Relaxed structures: amorphous SiO2/HfO2 with an oxide layer of 75% Ga and 25% Ce

Each slab has the added oxide between SiO2 below and HfO2 above. Learned potentials melted, quenched and relaxed it. DFT then relaxed only its middle, for up to 12 steps.

A slab (Ce2Ga6Hf24O109Si24), relaxed in r2SCAN:
165
Lattice="10.5 0 0 0 10.5 0 0 0 29" pbc="T T F"
O 1.223 1.496 5.432
O 0.797 4.043 5.424
O 8.543 4.627 5.4
O 10.306 6.548 5.423
O 3.434 2.932 5.716
O 5.775 4.204 5.661
O 0.224 9.252 5.76
Si 10.056 5 5.905
Si 1.808 2.898 6.04
Si 1.114 0.074 6.213
Si 7.151 4.893 6.224
O 6.842 6.506 6.257
O 2.092 7.518 6.253
Si 0.482 7.724 6.305
O 2.669 10.062 6.266
Si 4.738 3.371 6.619
O 4.549 8.046 6.562
Si 3.081 8.616 6.9
Si 5.918 7.465 7.194
O 5.706 2.26 7.389
O 10.038 4.964 7.536
O 0.391 0.531 7.581
O 1.788 3.089 7.678
O 7.397 4.171 7.671
O 6.677 8.809 7.675
O 8.363 1.619 7.766
O 4.088 4.281 7.815
O 0.072 7.45 7.88
Si 7.131 2.637 8.156
Si 9.507 0.617 8.388
O 1.87 5.605 8.54
O 5.611 6.534 8.486
O 2.691 8.867 8.466
O 8.942 9.605 8.493
Si 2.647 4.184 8.55
Si 0.286 5.98 8.561
Si 7.537 9.067 9.021
O 9.95 1.302 9.735
O 2.093 0.543 9.838
O 7.018 2.618 9.753
O 7.533 7.681 9.844
Si 2.873 9.598 9.906
O 10.181 5.783 10.001
Si 6.309 6.607 9.969
O 6.903 10.155 10.044
O 2.863 3.765 10.116
O 4.413 9.876 10.23
O 7.086 5.269 10.437
Si 0.779 1.13 10.567
Si 5.688 10.242 11.146
O 5.244 6.967 11.161
O 2.272 8.809 11.223
Si 7.074 2.147 11.283
O 0.897 2.548 11.283
Si 2.058 3.649 11.521
O 5.697 1.327 11.591
Si 10.382 5.731 11.603
O 0.435 0.021 11.721
O 8.414 1.425 11.751
Si 7.566 4.948 11.948
O 1.308 5.008 11.949
O 9.149 4.796 12.142
O 10.25 7.203 12.139
O 6.916 3.469 12.27
O 5.858 9.384 12.481
Si 1.639 9.639 12.477
O 2.877 2.929 12.74
Si 5.266 6.419 12.73
O 4.469 5.006 12.779
O 2.696 0.284 12.967
O 6.873 6.003 12.964
Ce 9.394 0.582 13.451
O 8.497 9.018 13.64
O 0.84 9.092 13.739
Si 2.53 1.682 13.805
Ga 9.923 7.835 13.802
Ce 5.136 3.365 14.018
O 4.748 7.3 13.983
Ga 6.753 9.615 14.029
O 7.328 0.978 14.121
O 1.027 1.774 14.428
O 3.731 1.909 14.83
O 10.158 6.616 15.065
O 5.352 4.991 15.512
O 9.459 0.418 15.577
O 6.344 2.789 15.703
Hf 4.088 6.603 15.807
O 6.478 9.816 15.823
O 2.526 5.218 15.982
Ga 1.118 6.47 16.042
Hf 7.601 1.223 16.169
Ga 0.297 1.703 16.175
O 2.406 7.866 16.159
O 9.162 2.725 16.351
O 4.914 7.801 17.172
Hf 5.987 4.079 17.293
O 1.093 0.5 17.409
O 0.962 3.072 17.442
Ga 6.485 8.777 17.394
O 8.066 7.812 17.564
O 4.017 10.462 17.649
O 7.782 5.046 17.665
O 4.324 5.462 17.748
O 0.506 5.669 17.66
Hf 2.387 9.303 17.692
O 7.901 10.367 17.816
Hf 9.589 4.091 17.892
O 7.042 2.401 17.996
O 4.395 2.937 17.96
Hf 2.677 4.134 18.038
O 0.486 8.468 17.959
Ga 9.291 9.062 18.381
Hf 4.138 1.217 19.132
O 2.693 7.806 19.077
Hf 0.836 1.463 19.222
O 9.537 2.542 19.202
Hf 7.796 6.538 19.214
Hf 4.538 6.843 19.236
Hf 7.848 1.22 19.331
Hf 0.733 6.866 19.311
O 6.188 7.976 19.305
O 2.476 2.576 19.439
O 2.385 5.303 19.643
O 2.396 0.015 19.667
O 9.612 0.021 19.673
O 5.971 0.457 19.73
O 9.525 5.241 19.681
O 6.035 5.354 19.683
O 9.411 7.748 19.756
O 0.747 1.229 21.357
O 4.253 1.226 21.352
O 7.758 1.226 21.352
O 0.756 6.482 21.366
O 4.263 6.481 21.358
O 7.757 6.479 21.361
O 4.257 3.953 21.543
O 0.754 3.955 21.555
O 7.756 3.951 21.552
O 0.752 9.201 21.558
O 4.253 9.201 21.551
O 7.756 9.198 21.554
Hf 2.507 5.071 21.842
Hf 6.007 5.07 21.84
Hf 9.504 5.071 21.848
Hf 2.503 10.318 21.841
Hf 6.005 10.315 21.835
Hf 9.503 10.318 21.842
Hf 0.753 2.483 22.942
Hf 4.255 2.483 22.934
Hf 7.754 2.478 22.939
Hf 4.256 7.732 22.945
Hf 7.754 7.731 22.948
Hf 0.754 7.734 22.951
O 2.503 1.191 23.309
O 6.006 1.187 23.304
O 9.501 1.188 23.315
O 2.513 6.44 23.316
O 6.006 6.437 23.317
O 9.504 6.439 23.323
O 2.508 3.631 23.364
O 6.002 3.629 23.365
O 9.502 3.63 23.372
O 2.504 8.883 23.372
O 6.004 8.88 23.368
O 9.502 8.882 23.376

A slab (Ce2Ga6Hf24O109Si24), relaxed in r2SCAN:
165
Lattice="10.5 0 0 0 10.5 0 0 0 29" pbc="T T F"
O 4.267 8.167 5.318
O 4.216 2.88 5.447
O 5.078 5.465 5.372
O 3.462 0.288 5.561
O 1.594 2.156 5.841
O 9.48 2.924 5.759
O 6.843 3.628 5.811
Si 5.203 6.975 5.997
O 1.657 8.867 5.957
Si 3.172 1.799 6.118
Si 5.261 3.991 6.072
O 6.788 7.422 6.1
Si 3.259 9.254 6.069
O 10.28 0.239 6.194
O 8.656 5.58 6.281
O 9.494 8.159 6.33
Si 0.085 1.847 6.39
Si 8.335 3.964 6.385
Si 0.212 9.227 6.681
Si 8.275 7.118 6.762
O 4.516 6.729 7.437
O 3.715 9.208 7.639
O 3.427 1.845 7.729
O 4.916 3.97 7.684
O 0.013 2.103 7.991
O 8.313 3.641 7.966
O 0.502 9.185 8.299
O 8.092 7.309 8.382
Si 3.869 7.798 8.437
Si 4.4 2.756 8.657
Si 9.313 2.744 8.86
O 2.362 7.375 8.865
O 5.733 1.923 9.052
Si 1.066 8.148 9.4
O 8.285 1.721 9.637
O 10.418 7.031 9.665
Si 8.832 7.338 9.828
O 4.718 8.081 9.774
O 3.493 3.154 9.918
O 10.005 3.667 9.97
O 6.811 3.953 10.127
Si 6.861 2.311 10.166
O 8.821 8.829 10.518
O 8.077 6.228 10.749
O 1.498 9.016 10.694
Si 6.868 5.218 11.097
O 5.423 5.96 11.086
O 2.184 1.09 11.154
Si 5.076 7.538 11.244
Si 2.856 2.57 11.287
Ga 0.006 3.971 11.642
O 6.581 1.876 11.705
O 6.372 8.312 11.803
Si 1.538 10.226 11.76
O 1.789 3.625 11.875
Si 9.224 9.34 12.006
O 10.433 10.474 12.126
O 0.073 5.683 12.213
O 3.882 7.694 12.338
O 3.99 2.723 12.417
O 6.964 4.577 12.604
O 7.947 10.089 12.718
Ga 5.768 2.948 12.918
O 9.669 8.078 12.864
O 9.508 3.139 12.988
O 2.41 9.773 13.048
Si 6.578 9.229 13.151
Si 10.221 6.663 13.424
O 5.064 9.833 13.38
Si 3.709 8.882 13.502
Ga 8.421 4.43 13.801
Ce 3.034 4.641 13.832
O 1.083 6.978 14.239
O 5.009 3.678 14.418
O 9.071 5.993 14.366
O 6.984 8.319 14.395
Ce 9.117 1.361 14.453
O 1.609 3.543 14.85
O 7.625 3.225 14.915
O 3.583 8.163 14.925
O 7.115 0.676 14.955
O 9.97 10.244 15.329
O 3.178 5.61 15.575
O 6.209 5.775 15.761
Hf 1.967 7.208 16.006
O 10.109 2.772 16.23
Hf 6.123 3.861 16.161
Hf 6.506 7.616 16.162
Si 0.919 3.804 16.308
Si 6.399 0.64 16.391
O 0.518 5.402 16.506
O 5.386 1.897 16.646
O 5.621 9.711 16.585
O 2.122 9.242 16.737
Ga 0.302 9.626 16.857
O 0.214 7.77 17.399
O 7.616 0.807 17.549
O 7.941 7.38 17.538
O 1.953 3.47 17.551
O 7.555 3.804 17.688
O 5.308 7.44 17.831
O 0.115 0.63 17.867
O 4.818 4.144 17.928
O 2.924 7.2 17.908
Hf 3.961 9.214 17.892
Hf 9.582 6.056 18.029
O 3.285 0.663 18.088
Hf 9.384 2.262 18.197
Ga 4.097 2.323 18.338
O 10.003 4.118 18.476
Ga 4.232 5.889 18.553
O 5.605 9.473 19.244
Hf 1.575 0.603 19.383
O 5.631 2.134 19.439
Hf 6.607 3.945 19.441
Hf 6.881 7.574 19.384
Hf 1.525 7.75 19.433
Hf 6.899 0.415 19.488
Hf 1.362 4.048 19.464
O 0.452 6.06 19.483
O 0.364 2.22 19.706
O 5.739 5.807 19.698
O 8.269 5.96 19.721
O 0.547 9.387 19.662
O 8.141 2.269 19.848
O 2.903 2.49 19.839
O 3.071 9.174 19.772
O 2.938 5.575 19.858
O 8.08 9.264 19.878
O 1.818 0.549 21.506
O 7.068 0.546 21.506
O 1.818 4.047 21.507
O 7.066 4.048 21.508
O 1.818 7.548 21.505
O 7.068 7.544 21.505
O 4.346 0.548 21.707
O 9.598 0.545 21.706
O 9.596 4.043 21.707
O 4.346 4.051 21.706
O 4.347 7.549 21.704
O 9.597 7.546 21.703
Hf 3.235 2.299 21.99
Hf 8.485 2.294 21.991
Hf 3.235 5.8 21.991
Hf 8.485 5.795 21.99
Hf 3.235 9.297 21.99
Hf 8.486 9.296 21.99
Hf 0.574 0.544 23.093
Hf 5.821 0.547 23.093
Hf 0.572 4.043 23.093
Hf 5.82 4.048 23.094
Hf 0.571 7.544 23.092
Hf 5.823 7.546 23.092
O 1.869 2.296 23.463
O 4.675 2.3 23.519
O 7.116 2.296 23.462
O 9.928 2.293 23.518
O 1.869 5.798 23.464
O 4.678 5.801 23.517
O 7.12 5.799 23.465
O 9.929 5.794 23.515
O 1.869 9.296 23.463
O 4.677 9.297 23.517
O 7.118 9.299 23.462
O 9.928 9.294 23.517

A slab (Ce2Ga6Hf24O109Si24), relaxed in r2SCAN:
165
Lattice="10.5 0 0 0 10.5 0 0 0 29" pbc="T T F"
O 6.141 0.869 5.367
O 5.346 5.989 5.546
O 4.824 8.987 5.488
O 6.362 3.542 5.594
O 8.602 1.873 5.654
O 3.577 0.885 5.988
Si 7.016 2.098 5.994
Si 4.957 0.007 6.096
O 0.947 1.643 6.128
O 10.083 3.88 6.117
O 1.465 5.712 6.222
O 9.335 6.486 6.178
Si 5.143 7.518 6.155
Si 9.977 2.309 6.463
Si 5.979 4.816 6.524
O 6.708 7.78 6.636
Si 10.425 5.354 6.674
Si 2.174 0.802 6.808
O 1.809 9.721 6.78
O 3.753 7.246 7.019
Si 7.979 6.825 7.054
O 7.331 5.355 7.243
Si 2.366 6.455 7.373
O 6.782 2.084 7.607
O 5.356 10.391 7.693
O 5.014 4.557 7.804
O 1.222 7.476 7.918
O 9.706 1.882 8.01
Si 1.21 9.049 8.128
O 10.347 5.186 8.289
O 2.41 1.189 8.404
O 8.545 7.534 8.373
O 10.334 9.829 8.403
Si 6.513 0.741 8.464
O 2.702 5.34 8.5
O 7.905 10.429 8.483
Si 9.359 0.531 8.844
Si 4.13 4.897 9.121
O 2.255 9.298 9.359
Si 2.591 0.316 9.811
O 6.175 1.225 9.929
Si 10.311 5.122 9.901
Si 8.465 7.376 9.949
O 3.768 3.704 10.149
O 4.633 6.16 10.06
O 9.415 0.838 10.409
O 8.993 5.92 10.367
O 10.133 3.668 10.558
O 9.406 8.519 10.596
O 3.952 0.36 10.673
O 1.063 5.794 10.695
O 7.041 7.463 10.678
O 1.481 0.739 10.899
Si 5.306 1.039 11.265
Si 0.03 0.743 11.557
Si 4.287 6.526 11.615
Si 3.859 3.586 11.787
O 5.032 2.498 11.942
O 7.958 2.851 11.851
O 2.83 7.189 11.914
Si 9.486 3.291 12.006
Si 1.371 6.481 12.128
Si 9.574 8.582 12.21
Si 6.927 7.303 12.307
O 6.203 0.401 12.443
O 4.253 5.066 12.391
O 5.296 7.527 12.405
O 10.445 2.046 12.49
O 2.557 3.068 12.544
O 0.218 7.514 12.556
O 10.195 10.027 12.569
O 8.113 8.309 12.889
O 7.137 5.899 12.997
Ga 7.143 1.839 13.126
O 9.524 4.404 13.209
O 1.55 5.518 13.424
Ga 2.006 2.128 13.965
Ga 7.732 4.609 14.067
O 6.396 3.31 14.182
O 3.175 0.923 14.565
O 8.225 1.651 14.565
O 0.595 2.627 14.94
Hf 0.218 4.984 14.945
Ce 3.363 6.275 15.005
O 3.706 8.262 15.154
O 0.226 6.958 15.257
O 8.715 4.978 15.601
O 4.944 5.062 15.734
O 9.152 10.024 15.837
O 5.624 10.442 15.913
Hf 9.616 1.583 15.95
Ce 5.745 2.212 16.011
O 1.942 4.816 16.002
Hf 3.498 10.096 16.016
O 1.482 9.668 16.235
Hf 10.262 8.458 16.417
Hf 7.305 9.748 16.868
O 3.849 1.569 17.135
O 7.623 1.271 17.185
O 9.773 3.233 17.152
O 8.39 7.992 17.171
O 3.347 6.402 17.479
O 0.223 0.991 17.61
O 6.457 3.481 17.611
Hf 5.268 5.348 17.681
O 5.445 7.924 17.727
Hf 8.856 4.986 17.766
O 0.179 5.912 17.785
Ga 1.951 5.157 17.942
O 7.139 5.906 17.851
O 3.19 9.49 18.173
Ga 1.433 10.217 18.201
O 0.323 8.733 18.402
O 4.107 4.114 18.657
O 1.673 3.555 18.804
O 7.148 9.599 18.792
Hf 3.547 2.296 19.016
Hf 10.493 2.418 19.029
Hf 7.142 7.631 19.006
Hf 3.78 7.746 18.961
Hf 7.278 2.176 19.095
O 8.73 3.698 19.31
Ga 0.186 7.176 19.323
O 1.847 1.066 19.544
O 5.391 1.499 19.546
O 8.923 1.156 19.635
O 5.349 6.495 19.63
O 8.932 6.548 19.558
O 1.97 6.56 19.559
O 0.142 2.406 21.227
O 3.636 2.409 21.225
O 7.144 2.406 21.224
O 0.141 7.656 21.222
O 3.636 7.658 21.221
O 7.144 7.656 21.219
O 0.147 5.128 21.417
O 3.644 5.132 21.416
O 7.146 5.13 21.411
O 0.145 10.38 21.416
O 3.644 10.383 21.416
O 7.145 10.381 21.417
Hf 1.894 1 21.709
Hf 5.396 0.998 21.708
Hf 8.896 0.998 21.709
Hf 1.894 6.249 21.708
Hf 5.396 6.248 21.703
Hf 8.897 6.247 21.704
Hf 0.145 3.663 22.811
Hf 3.644 3.665 22.808
Hf 7.146 3.664 22.804
Hf 0.144 8.911 22.806
Hf 3.644 8.915 22.806
Hf 7.145 8.91 22.804
O 1.893 2.373 23.181
O 5.394 2.373 23.176
O 8.895 2.37 23.179
O 1.897 4.815 23.238
O 5.398 4.814 23.231
O 8.894 4.813 23.233
O 1.892 7.622 23.177
O 5.395 7.622 23.171
O 8.894 7.619 23.174
O 1.896 10.064 23.235
O 5.394 10.062 23.234
O 8.896 10.061 23.236

A slab (Ce2Ga6Hf24O109Si24), relaxed in r2SCAN:
165
Lattice="10.5 0 0 0 10.5 0 0 0 29" pbc="T T F"
O 1.266 4.502 5.259
O 9.204 5.132 5.436
O 0.423 7.21 5.368
O 2.024 1.841 5.585
O 6.231 4.824 5.624
O 7.524 7.031 5.693
O 1.295 9.807 5.653
Si 0.225 5.643 5.824
O 9.134 9.117 5.808
O 6.347 9.361 5.774
O 3.734 3.728 5.968
Si 7.704 5.474 6.031
Si 2.143 3.384 6.088
Si 0.193 8.676 6.093
O 3.873 10.435 6.176
Si 2.305 0.413 6.318
Si 7.675 8.526 6.255
Si 4.957 4.532 6.653
Si 5.14 9.681 6.849
O 4.251 5.845 7.291
O 0.579 5.734 7.418
O 1.551 3.405 7.63
O 7.866 5.01 7.579
O 4.654 8.32 7.589
O 0.396 8.59 7.684
O 2.048 0.667 7.902
O 5.615 3.677 7.87
O 7.579 8.41 7.88
O 5.914 10.472 8.051
O 7.849 2.363 8.319
Si 7.139 3.821 8.399
Si 4.088 7.032 8.379
Si 1.022 4.642 8.542
O 2.556 7.418 8.729
O 10.237 1.315 8.752
Si 7.001 9.549 8.874
Si 1.189 8.236 9.032
Si 1.143 0.657 9.208
Si 8.743 1.415 9.305
O 8.265 10.389 9.323
O 2.491 4.813 9.364
O 5.21 6.715 9.513
O 10.493 4.655 9.788
O 1.233 9.646 9.809
O 6.849 4.536 9.883
O 0.412 7.223 10.05
O 6.068 9.256 10.203
O 1.659 1.595 10.37
Si 5.87 5.664 10.592
O 4.138 0.78 10.822
O 8.627 1.908 10.826
Si 2.998 4.614 10.913
Si 0.414 5.838 10.878
O 4.486 5.111 11.223
Si 5.29 10.217 11.283
Si 2.849 1.582 11.46
O 3.106 3.163 11.569
O 1.828 5.504 11.658
O 6.5 0.576 11.934
O 6.641 6.345 11.862
O 9.834 5.854 12.046
Si 7.742 1.569 12.138
O 4.459 9.288 12.326
O 7.207 2.971 12.687
O 2.354 1.054 12.871
O 8.774 0.865 13.213
Si 9.864 5.985 13.65
Hf 6.876 6.806 13.773
Si 4.631 8.692 13.814
O 4.104 7.128 13.887
O 8.793 7.163 13.967
O 6.236 8.602 14.009
Ga 7.866 3.729 14.134
O 1.117 9.329 14.22
O 9.428 4.592 14.316
O 0.782 6.498 14.29
Ga 1.514 0.563 14.352
O 6.518 4.936 14.607
Si 8.883 0.894 14.816
O 2.631 4.172 14.907
Hf 2.75 6.078 14.937
O 4.014 9.552 15.024
O 10.412 1.138 15.319
O 8.026 2.253 15.304
Ga 0.675 8.116 15.372
O 8.099 10.211 15.587
O 2.594 1.184 15.728
Ga 3.088 2.901 16.095
Ga 5.501 4.613 16.084
O 7.161 7.136 16.163
O 4.935 2.9 16.268
O 4.188 5.829 16.407
Ga 8.236 8.638 16.437
O 1.952 7.232 16.494
O 9.96 7.998 16.701
Hf 3.739 10.261 16.834
Ce 7.2 2.141 17.382
O 6.602 4.521 17.582
O 5.304 0.704 17.79
O 2.156 2.829 17.755
O 4.126 8.621 17.76
Ce 0.345 1.607 17.851
O 9.03 3.109 17.932
O 1.901 10.342 17.875
O 8.931 0.529 18.042
Hf 7.305 6.514 18.053
O 1.938 5.356 18.152
O 9.192 5.766 18.19
Hf 3.603 6.78 18.172
Hf 0.458 6.834 18.32
O 7.817 8.484 18.356
O 5.466 6.405 18.822
O 2.168 7.647 19.293
O 6.616 2.684 19.425
O 10.374 8.411 19.426
O 4.077 2.91 19.643
Hf 2.185 3.958 19.563
Hf 9.24 4.273 19.627
Hf 8.832 9.761 19.6
Hf 5.245 1.115 19.73
O 0.381 2.98 19.669
Hf 5.513 4.453 19.663
Hf 1.78 9.521 19.71
O 0.178 0.29 20.099
O 7.382 5.302 20.103
O 3.661 5.395 20.107
O 0.255 5.523 20.132
O 3.544 0.161 20.167
O 7.086 0.22 20.188
O 1.94 4.219 21.798
O 5.443 4.211 21.802
O 8.939 4.215 21.799
O 1.935 9.465 21.798
O 5.441 9.462 21.803
O 8.931 9.465 21.802
O 1.94 1.49 22
O 5.44 1.486 22.007
O 8.938 1.49 22.002
O 1.938 6.742 21.984
O 5.437 6.736 21.992
O 8.935 6.739 21.988
Hf 0.187 0.375 22.288
Hf 3.688 0.375 22.294
Hf 7.189 0.373 22.295
Hf 0.186 5.624 22.276
Hf 3.686 5.622 22.282
Hf 7.187 5.62 22.282
Hf 1.94 2.961 23.384
Hf 5.442 2.958 23.389
Hf 8.942 2.961 23.386
Hf 1.936 8.206 23.378
Hf 5.438 8.203 23.382
Hf 8.936 8.204 23.381
O 0.189 4.25 23.75
O 0.191 1.809 23.815
O 3.689 1.809 23.821
O 7.191 1.807 23.823
O 3.687 4.249 23.754
O 7.192 4.248 23.757
O 0.188 7.054 23.804
O 3.684 7.054 23.808
O 7.187 7.052 23.809
O 0.183 9.495 23.753
O 3.683 9.493 23.756
O 7.185 9.492 23.762

A slab (Ce2Ga6Hf24O109Si24), relaxed in r2SCAN:
165
Lattice="10.5 0 0 0 10.5 0 0 0 29" pbc="T T F"
O 4.432 2.27 5.283
O 1.666 3.479 5.4
O 6.175 0.134 5.568
O 9.395 3.806 5.627
O 7.003 2.709 5.701
Si 5.783 1.675 6.01
Si 3.135 2.977 6.016
O 8.606 9.774 5.952
O 7.207 5.324 6.243
O 6.801 7.912 6.225
O 0.163 8.031 6.275
Si 0.353 3.848 6.351
Si 7.929 3.869 6.354
Si 7.053 9.508 6.394
O 0.58 0.2 6.508
O 3.737 4.37 6.581
O 2.503 6.864 6.728
Si 10.016 9.482 6.691
O 2.725 1.775 7.021
O 0.433 5.36 6.968
Si 6.63 6.561 7.13
Si 0.928 6.899 7.181
Si 3.577 5.791 7.327
O 5.041 6.431 7.419
Si 1.262 1.297 7.511
O 0.365 2.667 7.498
O 5.627 1.62 7.644
O 8.175 3.65 7.94
O 6.676 9.743 7.967
O 9.646 9.429 8.259
O 7.392 6.573 8.575
Si 6.426 0.661 8.702
O 0.65 7.372 8.736
O 2.892 5.455 8.758
O 1.536 0.612 8.94
O 7.923 1.244 8.965
Si 8.184 2.794 9.32
Si 10.24 8.499 9.437
O 5.623 0.877 10.097
O 9.585 2.84 10.121
Si 7.948 6.778 10.06
O 8.935 8.02 10.201
Si 3.225 5.937 10.275
O 6.991 3.135 10.425
O 2.875 7.514 10.386
Si 1.78 0.871 10.528
O 8.74 5.465 10.566
O 4.787 5.779 10.637
O 0.688 9.028 10.607
O 2.293 2.379 10.748
Si 5.83 2.147 11.142
O 6.819 7.142 11.129
O 2.804 10.219 11.052
Si 2.168 8.716 11.202
O 4.566 3.131 11.347
O 2.53 4.918 11.339
O 0.42 0.954 11.454
Si 10.039 2.286 11.601
Si 3.03 3.416 11.742
Si 5.706 6.234 11.876
O 0.029 3.654 12.349
O 8.669 2.059 12.435
Ce 8.556 4.553 12.428
O 6.129 1.555 12.59
O 6.423 4.939 12.635
O 2.136 8.26 12.715
O 5.06 7.284 12.929
O 2.764 3.2 13.341
Ga 7.564 1.11 13.598
O 7.859 6.837 13.659
Ga 6.369 8.076 13.901
O 9.953 8.557 13.932
O 7.294 9.674 13.881
Ga 1.196 7.84 14.116
O 10.46 6.179 14.377
Si 9.181 7.196 14.46
O 4.782 5.171 14.748
O 9.044 0.882 14.846
Si 2.409 3.4 14.907
O 8.594 4.466 14.921
O 6.69 2.131 15.229
Ga 8.753 9.589 15.228
O 0.877 2.786 15.258
Ce 6.468 4.434 15.435
O 2.081 4.936 15.445
O 2.354 7.71 15.451
O 5.673 7.589 15.592
O 3.532 2.754 15.871
Hf 10.427 4.603 15.879
Hf 3.836 6.533 15.91
O 8.765 7.627 15.972
Ga 6.333 0.757 16.304
Hf 10.293 1.328 16.433
O 10.297 9.665 16.407
O 7.227 9.691 16.459
O 9.581 3.164 17.143
O 4.918 0.672 17.35
O 4.374 5.12 17.375
O 1.405 1.072 17.521
O 6.891 5.91 17.495
O 10.151 5.881 17.456
Hf 6.528 8.042 17.494
Ga 3.544 3.35 17.588
Hf 10.321 8.076 17.639
O 4.409 7.708 17.717
O 8.71 0.939 17.877
O 1.749 7.231 18.042
O 2.035 3.982 18.349
O 8.427 8.075 18.454
O 4.99 3.054 18.744
Si 3.131 7.811 18.732
Hf 8.85 2.733 19.041
O 6.425 9.569 19.02
Hf 5.558 5.066 19.076
O 10.426 9.49 19.103
O 7.381 4.147 19.22
Hf 8.543 5.9 19.188
O 2.932 9.311 19.217
Hf 1.538 0.336 19.306
Hf 5.146 0.878 19.258
Hf 1.22 5.442 19.283
Hf 8.389 10.109 19.373
O 9.988 4.335 19.536
O 3.253 1.393 19.822
O 7.086 1.467 19.796
O 3.308 6.569 19.795
O 6.701 6.66 19.829
O 10.261 6.871 19.83
O 10.267 1.51 19.872
O 1.551 0.225 21.444
O 5.053 0.229 21.443
O 8.559 0.224 21.444
O 1.55 5.475 21.445
O 5.049 5.477 21.442
O 8.559 5.476 21.444
O 1.551 2.753 21.64
O 5.048 2.756 21.637
O 8.548 2.753 21.642
O 1.547 8.003 21.643
O 5.047 8.005 21.64
O 8.545 8.002 21.642
Hf 3.299 1.641 21.927
Hf 6.797 1.643 21.928
Hf 10.3 1.64 21.927
Hf 3.296 6.892 21.929
Hf 6.796 6.892 21.93
Hf 10.297 6.89 21.93
Hf 1.55 4.226 23.029
Hf 5.048 4.227 23.027
Hf 8.552 4.227 23.028
Hf 1.548 9.477 23.029
Hf 5.048 9.478 23.029
Hf 8.549 9.476 23.029
O 3.298 0.272 23.4
O 6.8 0.272 23.398
O 10.3 0.27 23.401
O 3.298 5.523 23.401
O 6.799 5.521 23.399
O 10.301 5.521 23.404
O 3.3 3.081 23.453
O 6.796 3.082 23.453
O 10.3 3.08 23.451
O 3.299 8.332 23.454
O 6.794 8.331 23.456
O 10.296 8.33 23.454
